Relaxed surfaces of C9Ta6Mo6InMg4Ge (C2/m)

Miller indices refer to the conventional cell with roughly a = 5.4 Å, b = 9.3 Å, c = 29.4 Å, beta = 87.6°. A slab's termination, or an adsorbate's site, needn't be the most stable one. Unless it was free, the lattice is the bulk crystal's, which may come from another functional.

A (001) slab (18 C, 2 Ge, 2 In, 8 Mg, 12 Mo and 12 Ta atoms), relaxed in r2SCAN:
54
Lattice="5.4026 0 0 -2.6881 4.6864 0 0 0 41.558" pbc="T T F"
In 0.457 0.789 7.415
Mg 3.164 2.35 7.48
Mg 0.464 3.914 7.48
Mo 2.241 0.793 9.856
Mo -0.427 2.339 9.856
Mo 2.277 3.931 9.856
C 4.052 0.792 10.916
C 1.368 2.363 10.917
C -1.329 3.909 10.916
Ta 0.46 0.793 12.191
Ta 3.165 2.356 12.192
Ta 0.468 3.918 12.192
C 2.26 0.796 13.537
C -0.434 2.357 13.537
C 2.268 3.915 13.536
Ta 4.063 0.796 14.89
Ta 1.366 2.357 14.878
Ta -1.331 3.92 14.89
C 0.443 0.764 16.16
C 3.206 2.357 16.158
C 0.449 3.954 16.158
Mo 2.221 0.862 17.22
Mo -0.357 2.356 17.22
Mo 2.232 3.854 17.216
Ge 1.418 2.447 19.385
Mg 4.145 0.779 19.58
Mg -1.386 3.983 19.58
Mg 2.775 1.839 21.978
Mg 0.215 3.322 21.978
Ge 0.099 0.171 22.173
Mo 1.874 0.263 24.338
Mo -0.705 1.756 24.338
Mo 1.999 3.451 24.342
C 3.713 0.261 25.4
C 1.074 1.854 25.398
C -1.621 3.351 25.4
Ta 0.151 0.261 26.68
Ta 2.856 1.823 26.668
Ta 0.16 3.385 26.668
C 1.951 0.261 28.021
C -0.744 1.822 28.021
C 1.963 3.389 28.022
Ta 3.754 0.263 29.366
Ta 1.057 1.825 29.367
Ta -1.64 3.387 29.366
C 0.148 0.256 30.641
C 2.867 1.826 30.642
C 0.158 3.396 30.642
Mo 1.944 0.279 31.702
Mo -0.725 1.825 31.702
Mo 1.954 3.374 31.702
Mg 3.755 0.269 34.078
In 1.06 1.83 34.143
Mg -1.635 3.391 34.078

A (001) slab with O added as an adsorbate (18 C, 2 Ge, 2 In, 8 Mg, 12 Mo, 1 O and 12 Ta atoms), relaxed in r2SCAN with the first 48 atoms held:
55
Lattice="5.4026 0 0 -2.6881 4.6864 0 0 0 41.558" pbc="T T F"
In 0.457 0.789 6.165
Mg 3.164 2.35 6.23
Mg 0.464 3.914 6.23
Mo 2.241 0.793 8.606
Mo -0.427 2.339 8.606
Mo 2.277 3.931 8.606
C 4.052 0.792 9.666
C 1.368 2.363 9.667
C -1.329 3.909 9.666
Ta 0.46 0.793 10.941
Ta 3.165 2.356 10.942
Ta 0.468 3.918 10.942
C 2.26 0.796 12.287
C -0.434 2.357 12.287
C 2.268 3.915 12.286
Ta 4.063 0.796 13.64
Ta 1.366 2.357 13.628
Ta -1.331 3.92 13.64
C 0.443 0.764 14.91
C 3.206 2.357 14.908
C 0.449 3.954 14.908
Mo 2.221 0.862 15.97
Mo -0.357 2.356 15.97
Mo 2.232 3.854 15.966
Ge 1.418 2.447 18.135
Mg 4.145 0.779 18.33
Mg -1.386 3.983 18.33
Mg 2.775 1.839 20.728
Mg 0.215 3.322 20.728
Ge 0.099 0.171 20.923
Mo 1.874 0.263 23.088
Mo -0.705 1.756 23.088
Mo 1.999 3.451 23.092
C 3.713 0.261 24.15
C 1.074 1.854 24.148
C -1.621 3.351 24.15
Ta 0.151 0.261 25.43
Ta 2.856 1.823 25.418
Ta 0.16 3.385 25.418
C 1.951 0.261 26.771
C -0.744 1.822 26.771
C 1.963 3.389 26.772
Ta 3.754 0.263 28.116
Ta 1.057 1.825 28.117
Ta -1.64 3.387 28.116
C 0.148 0.256 29.391
C 2.867 1.826 29.392
C 0.158 3.396 29.392
Mo 1.947 0.277 30.429
Mo 1.956 3.377 30.43
Mo -0.734 1.823 30.509
O -0.774 1.827 32.721
Mg 3.737 0.14 32.812
Mg -1.655 3.52 32.81
In 1.376 1.83 32.963

A (001) slab (18 C, 2 Ge, 2 In, 8 Mg, 12 Mo and 12 Ta atoms), relaxed in HSE06+D4 with the first 48 atoms held:
54
Lattice="5.4026 0 0 -2.6881 4.6864 0 0 0 41.558" pbc="T T F"
In 0.457 0.789 6.165
Mg 3.164 2.35 6.23
Mg 0.464 3.914 6.23
Mo 2.241 0.793 8.606
Mo -0.427 2.339 8.606
Mo 2.277 3.931 8.606
C 4.052 0.792 9.666
C 1.368 2.363 9.667
C -1.329 3.909 9.666
Ta 0.46 0.793 10.941
Ta 3.165 2.356 10.942
Ta 0.468 3.918 10.942
C 2.26 0.796 12.287
C -0.434 2.357 12.287
C 2.268 3.915 12.286
Ta 4.063 0.796 13.64
Ta 1.366 2.357 13.628
Ta -1.331 3.92 13.64
C 0.443 0.764 14.91
C 3.206 2.357 14.908
C 0.449 3.954 14.908
Mo 2.221 0.862 15.97
Mo -0.357 2.356 15.97
Mo 2.232 3.854 15.966
Ge 1.418 2.447 18.135
Mg 4.145 0.779 18.33
Mg -1.386 3.983 18.33
Mg 2.775 1.839 20.728
Mg 0.215 3.322 20.728
Ge 0.099 0.171 20.923
Mo 1.874 0.263 23.088
Mo -0.705 1.756 23.088
Mo 1.999 3.451 23.092
C 3.713 0.261 24.15
C 1.074 1.854 24.148
C -1.621 3.351 24.15
Ta 0.151 0.261 25.43
Ta 2.856 1.823 25.418
Ta 0.16 3.385 25.418
C 1.951 0.261 26.771
C -0.744 1.822 26.771
C 1.963 3.389 26.772
Ta 3.754 0.263 28.116
Ta 1.057 1.825 28.117
Ta -1.64 3.387 28.116
C 0.148 0.256 29.391
C 2.867 1.826 29.392
C 0.158 3.396 29.392
Mo 1.945 0.278 30.419
Mo -0.726 1.825 30.419
Mo 1.955 3.375 30.42
Mg 3.752 0.268 32.765
In 1.059 1.829 32.819
Mg -1.634 3.388 32.765
